Relaxed point defects in In2Ir2O7 (Fd-3m)

Each is one defect in a periodic cell, named by the atoms that it adds and removes. Nearby atoms may have rearranged, and its site needn't be the most stable one. Unless it was free, the lattice is the bulk crystal's, which may come from another functional.

One O vacancy (In16Ir16O55, net moment 14 μB), relaxed in r2SCAN:
87
Lattice="0 10.0072 0 -10.0072 0 0 0 0 10.0072" pbc="T T T"
Ir -5.014 0 0
Ir -2.492 2.502 0
In -4.998 5.009 0
Ir 0 4.993 0
Ir -7.505 7.516 0
In -2.508 7.5 0
O -1.25 3.752 0.879
O -6.255 8.757 0.879
O -5.931 1.251 1.251
O -1.575 1.251 1.251
O -3.753 3.389 1.251
O -8.756 4.077 1.251
O -6.618 6.254 1.251
O -3.753 6.254 1.251
O -0.887 6.254 1.251
O -8.756 8.432 1.251
O -3.753 9.12 1.251
O -6.255 3.752 1.623
O -1.25 8.757 1.623
Ir -2.492 0 2.502
Ir -5.014 2.502 2.502
In -0.037 2.539 2.539
Ir -7.505 4.993 2.502
In -2.508 5.009 2.502
In -4.998 7.5 2.502
Ir 0 7.516 2.502
In -7.469 9.97 2.539
O -3.753 1.251 3.389
O -8.756 6.254 3.389
O -4.115 3.749 3.749
O -6.258 5.893 3.749
O -1.248 6.616 3.749
O -3.391 8.76 3.749
O -1.25 0.879 3.752
O -6.255 1.623 3.752
O -8.384 3.752 3.752
O -1.271 3.773 3.773
O -6.234 8.736 3.773
O -9.128 8.757 3.752
O -8.756 1.251 4.077
O -3.753 6.254 4.126
In -4.998 0 5.009
Ir 0 0 4.993
Ir -7.505 2.502 4.993
In -2.508 2.502 5.009
Ir -5.007 5 5
In 0 5.009 5.009
In -7.505 7.5 5.009
Ir -2.498 7.509 5
O -6.258 3.749 5.893
O -1.248 8.76 5.893
O -6.618 1.251 6.254
O -3.753 1.251 6.254
O -0.887 1.251 6.254
O -8.756 3.389 6.254
O -3.753 4.126 6.254
O -8.756 6.254 6.254
O -5.881 6.254 6.254
O -1.624 6.254 6.254
O -3.753 8.383 6.254
O -8.756 9.12 6.254
O -1.248 3.749 6.616
O -6.258 8.76 6.616
Ir -7.505 0 7.516
In -2.508 0 7.5
In -4.998 2.502 7.5
Ir 0 2.502 7.516
In -7.505 5.009 7.5
Ir -2.498 5 7.509
Ir -5.007 7.509 7.509
In 0 7.5 7.5
O -8.756 1.251 8.432
O -3.753 6.254 8.383
O -6.234 3.773 8.736
O -1.271 8.736 8.736
O -6.255 0.879 8.757
O -1.25 1.623 8.757
O -3.391 3.749 8.76
O -9.128 3.752 8.757
O -1.248 5.893 8.76
O -6.258 6.616 8.76
O -8.384 8.757 8.757
O -4.115 8.76 8.76
O -3.753 1.251 9.12
O -8.756 6.254 9.12
In -7.469 2.539 9.97
In -0.037 9.97 9.97
